Relaxed point defects in CuIn2AsTe2 (Imm2)

Each is one defect in a periodic cell, named by the atoms that it adds and removes. Nearby atoms may have rearranged, and its site needn't be the most stable one. Unless it was free, the lattice is the bulk crystal's, which may come from another functional.

As in place of one Te atom (As17Cu16In32Te31, charge -1), relaxed in r2SCAN+rVV10:
96
Lattice="8.7265 0 -12.2699 8.7265 0 12.2699 8.7265 -13.169 0" pbc="T T T"
Cu 8.723 0 -12.149
Te 15.279 -8.685 -10.796
Te 10.91 -4.548 -10.806
In 10.893 -1.935 -9.599
In 15.492 -11.268 -9.431
Cu 10.907 -6.599 -9.121
Cu 15.273 -6.628 -9.142
As 13.094 -6.602 -8.22
Te 13.121 -11.133 -7.75
As 17.453 -11.178 -7.691
Te 13.082 -2.051 -7.737
Te 8.728 -2.033 -7.726
In 17.455 -8.748 -6.702
In 13.106 -8.548 -6.522
In 13.093 -4.657 -6.528
In 8.729 -4.641 -6.525
Cu 17.443 -13.035 -6.158
Cu 21.79 -13.161 -6.053
Cu 13.099 -13.161 -6.048
As 15.291 -13.157 -5.167
As 19.601 -13.155 -5.168
Te 10.911 -8.635 -4.674
Te 15.321 -8.636 -4.72
Te 19.591 -8.635 -4.72
Te 15.274 -4.551 -4.671
Te 6.545 -4.543 -4.664
Te 10.912 -4.544 -4.665
In 10.903 -11.239 -3.455
In 15.269 -11.209 -3.475
In 19.641 -11.209 -3.477
In 6.543 -1.923 -3.463
In 10.914 -1.922 -3.465
In 15.277 -1.946 -3.456
Cu 6.534 -6.598 -2.979
Cu 10.91 -6.597 -2.979
Cu 15.276 -6.618 -3.014
Cu 19.625 -6.617 -3.014
As 8.722 -6.598 -2.082
As 13.1 -6.605 -2.088
As 17.451 -6.596 -2.088
Te 8.727 -11.137 -1.596
Te 13.093 -11.141 -1.608
Te 17.454 -11.135 -1.612
Te 21.814 -11.142 -1.608
Te 4.36 -2.036 -1.594
Te 8.73 -2.049 -1.605
Te 13.097 -2.034 -1.594
Te 17.454 -2.04 -1.592
In 8.728 -8.524 -0.366
In 13.07 -8.539 -0.38
In 17.456 -8.539 -0.392
In 21.838 -8.541 -0.38
In 4.365 -4.651 -0.4
In 8.729 -4.653 -0.39
In 17.455 -4.651 -0.392
In 13.092 -4.65 -0.403
Cu 13.07 -13.162 0.112
Cu 21.83 -13.161 0.115
Cu 8.722 -0.008 0.097
As 10.902 -13.121 1.036
As 23.999 -13.121 1.037
As 6.538 -0.011 0.993
As 10.908 -0.011 0.993
Te 10.903 -8.685 1.474
Te 15.272 -8.64 1.458
Te 19.639 -8.64 1.46
Te 6.542 -4.555 1.461
Te 10.915 -4.554 1.461
Te 15.272 -4.547 1.463
In 15.247 -11.239 2.689
In 19.665 -11.24 2.69
In 6.541 -1.956 2.685
In 10.915 -1.956 2.686
In 15.288 -1.935 2.671
In 10.689 -11.269 2.839
Cu 10.902 -6.627 3.127
Cu 15.264 -6.599 3.146
As 8.725 -6.645 4.048
As 13.08 -6.601 4.051
As 17.448 -6.591 4.052
Te 13.061 -11.132 4.515
Te 17.454 -11.146 4.525
Te 8.728 -2.091 4.536
Te 13.102 -2.05 4.534
In 13.079 -8.549 5.748
In 17.455 -8.542 5.742
In 8.729 -4.716 5.742
In 13.092 -4.656 5.743
Cu 8.717 -0.031 6.215
As 6.528 -0.01 7.112
As 10.907 -0.01 7.113
Te 15.275 -8.636 7.596
Te 10.909 -4.55 7.598
In 15.279 -11.24 8.815
In 10.905 -1.946 8.815
As 13.073 -6.605 10.184
